Relaxed surfaces of CaGdO2 (R-3m)

Miller indices refer to the conventional cell with roughly a = 3.4 Å, c = 17.1 Å. A slab's termination, or an adsorbate's site, needn't be the most stable one. Unless it was free, the lattice is the bulk crystal's, which may come from another functional.

A (10-14) slab (12 Ca, 12 Gd and 24 O atoms), relaxed in r2SCAN:
48
Lattice="6.7893 0 0 0 6.8811 0 0 0 27.4961" pbc="T T F"
Ca 3.334 3.291 7.648
Ca 6.728 3.291 7.648
Gd 3.328 6.729 7.716
Gd 6.722 6.729 7.716
O 1.633 1.524 7.786
O 5.027 1.524 7.786
O 1.633 5.085 7.778
O 5.028 5.085 7.778
O 3.325 3.309 9.985
O 6.72 3.309 9.985
O 3.351 6.67 10.026
O 6.746 6.67 10.026
Ca 1.65 4.941 10.133
Ca 5.044 4.941 10.133
Gd 1.636 1.59 10.188
Gd 5.031 1.59 10.188
Gd 0 3.157 12.504
Gd 3.394 3.157 12.504
O 1.681 4.941 12.534
O 5.075 4.941 12.534
Ca 3.38 6.635 12.534
Ca 6.774 6.635 12.534
O 1.705 1.416 12.629
O 5.1 1.416 12.629
O 3.387 6.595 14.867
O 6.781 6.595 14.867
Ca 1.712 1.376 14.962
Ca 5.107 1.376 14.962
O 0.017 3.07 14.962
O 3.411 3.07 14.962
Gd 1.698 4.854 14.992
Gd 5.092 4.854 14.992
Gd 0.061 6.42 17.309
Gd 3.456 6.42 17.309
Ca 0.048 3.069 17.363
Ca 3.442 3.069 17.363
O 1.741 1.341 17.47
O 5.135 1.341 17.47
O 1.767 4.702 17.511
O 5.162 4.702 17.511
O 0.064 2.926 19.718
O 3.459 2.926 19.718
O 0.065 6.487 19.71
O 3.459 6.487 19.71
Gd 1.764 1.282 19.781
Gd 5.159 1.282 19.781
Ca 1.758 4.72 19.848
Ca 5.153 4.72 19.848

A (10-17) slab (24 Ca, 24 Gd and 48 O atoms, net moment 2 μB), relaxed in r2SCAN:
96
Lattice="6.7893 0 0 0 17.7411 0 0 0 26.6154" pbc="T T F"
Ca 5.085 8.183 7.211
Ca 3.401 17.054 7.211
O 3.535 6.86 8.407
O 6.627 6.873 8.415
O 1.86 15.743 8.415
O 4.951 15.73 8.407
Gd 5.082 5.185 8.462
Gd 1.692 5.521 8.547
Gd 3.405 14.056 8.462
Gd 0.005 14.391 8.547
O 0.057 3.907 9.158
O 3.323 3.938 9.198
O 1.641 12.777 9.158
O 5.163 12.809 9.198
Ca 1.708 2.208 9.448
Ca 6.778 11.078 9.448
Ca 5.096 2.111 9.502
Ca 3.39 10.982 9.502
O 0.014 0.585 10.219
O 3.39 0.566 10.178
O 5.096 9.437 10.178
O 1.684 9.456 10.219
Gd 3.404 7.839 10.464
Gd 6.764 7.852 10.459
Gd 1.722 16.722 10.459
Gd 5.083 16.709 10.464
O 1.687 6.176 10.809
O 0.011 15.046 10.809
O 5.089 6.213 10.991
O 3.398 15.084 10.991
Ca 6.786 4.476 11.445
Ca 1.701 13.347 11.445
Ca 3.398 4.473 11.458
Ca 5.089 13.344 11.458
O 1.704 2.874 11.789
O 5.111 2.866 11.754
O 3.376 11.737 11.754
O 6.783 11.744 11.789
Gd 0.017 1.291 12.456
Gd 3.409 1.294 12.463
Gd 1.68 10.161 12.456
Gd 5.078 10.165 12.463
O 0.007 8.387 12.818
O 3.378 8.371 12.813
O 5.108 17.241 12.813
O 1.69 17.258 12.818
Ca 1.694 6.752 13.318
Ca 5.088 6.77 13.307
Ca 0.003 15.623 13.318
Ca 3.399 15.64 13.307
O 6.757 5.185 13.724
O 1.73 14.056 13.724
O 3.408 5.182 13.753
O 5.079 14.052 13.753
Gd 5.068 3.407 14.212
Gd 3.419 12.277 14.212
Gd 1.677 3.438 14.26
Gd 0.02 12.308 14.26
O 3.37 1.768 14.874
O 6.782 1.761 14.862
O 1.705 10.632 14.862
O 5.117 10.638 14.874
Ca 1.69 0.162 15.174
Ca 5.096 0.165 15.171
Ca 0.008 9.033 15.174
Ca 3.391 9.036 15.171
O 1.698 7.357 15.626
O 0 16.227 15.626
O 5.081 7.351 15.754
O 3.406 16.222 15.754
Gd 0.014 5.638 16.082
Gd 3.376 5.635 16.104
Gd 1.683 14.509 16.082
Gd 5.111 14.506 16.104
O 5.078 4.031 16.507
O 3.408 12.901 16.507
O 1.705 4.106 16.814
O 6.781 12.976 16.814
Ca 6.763 2.486 17.097
Ca 1.724 11.357 17.097
Ca 3.393 2.389 17.155
Ca 5.093 11.26 17.155
O 1.757 0.655 17.425
O 6.73 9.525 17.425
O 5.041 0.688 17.45
O 3.446 9.559 17.45
Gd 5.095 7.916 18.023
Gd 3.392 16.787 18.023
Gd 1.691 8.26 18.122
Gd 0.006 17.131 18.122
O 0.148 6.581 18.196
O 3.236 6.585 18.197
O 1.549 15.451 18.196
O 5.251 15.455 18.197
Ca 1.686 5.128 19.068
Ca 0.011 13.999 19.068

A (1 0 -1 10) slab (16 Ca, 16 Gd and 32 O atoms, net moment 1 μB), relaxed in r2SCAN with the first 24 atoms held:
64
Lattice="6.7893 0 0 0 11.2762 0 0 0 27.9335" pbc="T T F"
Gd 0.013 1.948 12.109
Gd 3.407 1.948 12.109
Ca 1.697 7.587 12.109
Ca 5.091 7.587 12.109
O 3.387 6.046 12.813
O 6.782 6.046 12.813
O 1.705 0.38 12.878
O 5.1 0.38 12.878
Gd 1.685 4.477 13.582
Gd 5.079 4.477 13.582
Ca 0.001 10.115 13.582
Ca 3.395 10.115 13.582
O 1.705 8.575 14.286
O 5.1 8.575 14.286
O 3.387 2.908 14.351
O 6.782 2.908 14.351
Ca 1.697 1.368 15.055
Ca 5.091 1.368 15.055
Gd 0.013 7.006 15.055
Gd 3.407 7.006 15.055
O 1.705 5.437 15.824
O 5.1 5.437 15.824
O 3.387 11.104 15.759
O 6.782 11.104 15.759
Ca 0.007 10.999 7.679
Ca 3.402 10.997 7.684
O 1.701 9.555 8.471
O 5.106 9.554 8.47
Ca 1.693 2.463 9.118
Ca 5.088 2.462 9.119
Gd 0.003 8.117 9.255
Gd 3.398 8.125 9.259
O 3.378 0.983 9.803
O 6.775 0.979 9.801
O 1.693 6.704 10.001
O 5.087 6.704 10.001
Ca 3.393 5.099 10.627
Ca 6.788 5.097 10.63
Gd 1.682 10.735 10.623
Gd 5.072 10.734 10.621
O 1.702 3.52 11.309
O 5.096 3.52 11.311
O 6.782 9.076 11.349
O 3.387 9.074 11.357
Ca 0.023 3.944 16.52
Ca 3.371 3.944 16.52
Gd 1.699 9.55 16.561
Gd 5.093 9.562 16.568
O 1.697 2.36 17.208
O 3.398 8.017 17.177
O 6.783 8.018 17.178
O 5.091 2.49 17.401
Ca 1.698 6.559 17.978
Ca 5.093 6.55 17.951
Gd 0.026 0.915 18.229
Gd 3.364 0.915 18.23
O 1.695 10.798 18.348
O 5.09 10.857 18.314
O 0.01 5.03 18.617
O 3.388 5.03 18.618
Gd 5.092 3.638 19.524
Gd 1.697 3.775 19.774
O 0.034 2.367 19.882
O 3.359 2.368 19.883

A (0001) slab (8 Ca, 8 Gd and 16 O atoms), relaxed in r2SCAN:
32
Lattice="5.8532 0 0 0 6.7893 0 0 0 26.7315" pbc="T T F"
Ca 3.239 1.694 7.722
Ca 3.239 5.089 7.722
O 2.139 0.004 9.188
O 2.139 3.399 9.188
O 4.777 1.693 9.426
O 4.777 5.087 9.426
Gd 0.982 1.702 10.376
Gd 0.982 5.097 10.376
Gd 3.918 3.391 10.635
Gd 3.918 6.786 10.635
O 0.039 0.002 11.933
O 0.039 3.397 11.933
O 2.898 1.695 11.977
O 2.898 5.089 11.977
Ca 1.929 0 13.341
Ca 1.929 3.395 13.341
Ca 4.924 1.697 13.39
Ca 4.924 5.092 13.39
O 3.954 0.003 14.754
O 0.96 1.695 14.798
O 3.954 3.397 14.754
O 0.96 5.09 14.798
Gd 2.934 1.701 16.096
Gd 2.934 5.096 16.096
Gd 0.017 3.39 16.355
Gd 0.017 6.784 16.355
O 2.076 0.005 17.306
O 2.076 3.399 17.306
O 4.713 1.693 17.543
O 4.713 5.088 17.543
Ca 3.613 0.003 19.009
Ca 3.613 3.398 19.009
